Relaxed point defects in Ag2SnTe2S (Cmc21)

Each is one defect in a periodic cell, named by the atoms that it adds and removes. Nearby atoms may have rearranged, and its site needn't be the most stable one. Unless it was free, the lattice is the bulk crystal's, which may come from another functional.

One interstitial Pd atom (Ag16PdS8Sn8Te16, charge +2), loosely relaxed in r2SCAN+rVV10:
49
Lattice="0 -7.5021 7.0838 0 -7.5021 -7.0838 13.3506 0 0" pbc="T T T"
Ag 1.872 -8.851 -3.662
Sn 6.683 -8.809 -3.571
Ag 11.462 -8.848 -3.624
Sn 0.013 -4.873 -3.527
Ag 4.581 -5.421 -3.387
Ag 8.811 -5.4 -3.358
Te 4.354 -9.915 -2.763
Te 8.993 -9.948 -2.752
S 0.003 -10.167 -2.563
Te 2.155 -6.292 -2.641
Te 11.223 -6.284 -2.599
S 6.694 -6.515 -2.544
Ag 4.805 -2.537 -0.22
Ag 8.564 -2.472 -0.247
Sn 6.688 -13.915 -0.057
Ag 4.705 -9.753 -0.075
Ag 1.667 -13.753 -0.015
Sn 0.005 -9.995 -0.018
Ag 8.665 -9.811 -0.049
Sn 6.679 -6.216 -0.039
Sn -0.001 -2.464 0.033
Ag 11.471 -13.656 0.077
Ag 1.852 -6.139 0.086
Ag 11.45 -6.128 0.139
Te 2.365 -1.293 0.728
Te 2.26 -8.76 0.85
Te 4.381 -5.051 0.811
Te 8.951 -4.991 0.79
Te 10.989 -1.279 0.761
Te 4.669 -12.384 0.941
Te 8.75 -12.432 0.945
Te 11.096 -8.763 0.867
S 6.693 -8.508 0.884
S 6.669 -1.178 0.916
S 13.325 -12.281 1.02
S 13.342 -4.755 1.062
Pd 6.711 -11.345 2.482
Sn 6.693 -8.507 3.391
Ag 4.707 -5.018 3.528
Ag 8.637 -5.047 3.509
Ag 1.978 -8.831 3.578
Ag 11.435 -8.803 3.59
Sn 13.335 -4.976 3.599
Te 4.581 -10.085 4.115
Te 8.822 -10.067 4.096
Te 2.295 -6.21 4.415
S 6.665 -6.283 4.498
Te 11.035 -6.205 4.457
S 0.02 -10.104 4.563

One interstitial Pd atom (Ag16PdS8Sn8Te16), loosely relaxed in r2SCAN+rVV10:
49
Lattice="0 -7.5021 7.0838 0 -7.5021 -7.0838 13.3506 0 0" pbc="T T T"
Pd 4.09 -7.493 -4.143
Sn 6.502 -8.469 -3.758
Ag 8.685 -4.997 -3.675
Sn 13.324 -4.884 -3.587
Ag 1.707 -8.868 -3.492
Ag 11.228 -8.76 -3.545
Ag 4.828 -4.92 -3.219
Te 8.723 -9.805 -2.823
Te 11.076 -6.131 -2.724
S 13.17 -10.141 -2.58
Te 2.192 -6.157 -2.625
Te 4.33 -9.809 -2.517
S 6.864 -6.265 -2.462
Ag 8.881 -2.659 -0.174
Sn 6.785 -13.956 -0.1
Ag 1.849 -13.738 -0.101
Ag 8.494 -9.893 -0.11
Ag 11.415 -13.802 0.042
Sn 13.305 -10.112 -0.036
Sn 6.745 -6.337 0.019
Ag 11.477 -6.244 -0.014
Sn 0.15 -2.618 -0.021
Ag 4.877 -2.349 0.026
Ag 2.07 -6.281 0.155
Ag 4.656 -10.286 0.262
Te 8.956 -12.521 0.693
Te 2.257 -8.945 0.828
Te 11.042 -8.874 0.762
Te 4.492 -5.001 0.779
Te 11.199 -1.432 0.802
S 7.02 -1.249 0.759
Te 9.026 -5.172 0.897
Te 2.379 -1.3 0.891
S 13.345 -12.409 0.956
S 6.567 -8.66 0.979
S 0.05 -4.94 0.976
Te 4.459 -13.026 1.051
Ag 1.86 -8.757 3.533
Ag 11.448 -8.68 3.47
Sn 6.661 -8.638 3.51
Sn 13.323 -4.941 3.511
Ag 4.722 -4.82 3.494
Ag 8.577 -4.965 3.589
Te 8.969 -9.873 4.21
Te 2.291 -6.125 4.311
Te 4.37 -9.805 4.383
Te 11.056 -6.128 4.399
S 13.298 -10.1 4.48
S 6.602 -6.312 4.466

One interstitial Pd atom (Ag16PdS8Sn8Te16, charge +1, atomic moments summing to 0.7 μB), relaxed in r2SCAN+rVV10:
49
Lattice="0 -7.5021 7.0838 0 -7.5021 -7.0838 13.3506 0 0" pbc="T T T"
Ag 11.252 -9.004 -3.657
Ag 1.87 -8.731 -3.482
Sn 6.651 -8.703 -3.519
Sn 0.114 -4.893 -3.539
Ag 9.043 -5.476 -3.412
Ag 4.869 -4.819 -3.313
Te 4.348 -9.982 -2.881
Te 2.434 -6.119 -2.805
S 13.299 -10.106 -2.59
Te 8.855 -10.011 -2.624
S 6.758 -6.394 -2.558
Te 11.41 -6.419 -2.596
Ag 1.464 -13.867 -0.193
Ag 4.492 -9.676 -0.193
Sn 6.827 -13.92 -0.105
Ag 1.957 -6.058 -0.108
Ag 8.47 -2.503 -0.136
Ag 11.677 -13.722 -0.016
Sn 13.261 -9.968 -0.037
Sn 6.692 -6.232 -0.023
Sn 13.265 -2.534 0.005
Ag 8.421 -10.054 0.115
Ag 4.665 -2.422 0.064
Ag 11.402 -6.199 0.154
Te 10.942 -1.291 0.718
Te 9.093 -12.692 0.834
Te 10.942 -8.842 0.808
Te 2.13 -8.663 0.825
Te 8.962 -5.021 0.842
S 6.53 -8.522 0.864
Te 4.422 -5.039 0.877
Te 2.167 -1.265 0.859
S 0.052 -12.236 1.018
Te 4.974 -12.219 0.956
S 0.008 -4.829 0.981
S 6.639 -1.135 0.991
Pd 7.155 -11.363 2.371
Sn 6.507 -8.919 3.376
Ag 11.303 -8.806 3.523
Ag 1.682 -8.657 3.531
Sn 0.052 -4.903 3.533
Ag 4.981 -5.122 3.58
Ag 8.591 -5.1 3.556
Te 8.862 -10.14 4.218
Te 11.133 -6.172 4.374
Te 2.358 -6.095 4.357
S 13.239 -10.119 4.535
Te 4.149 -9.755 4.47
S 6.781 -6.597 4.471
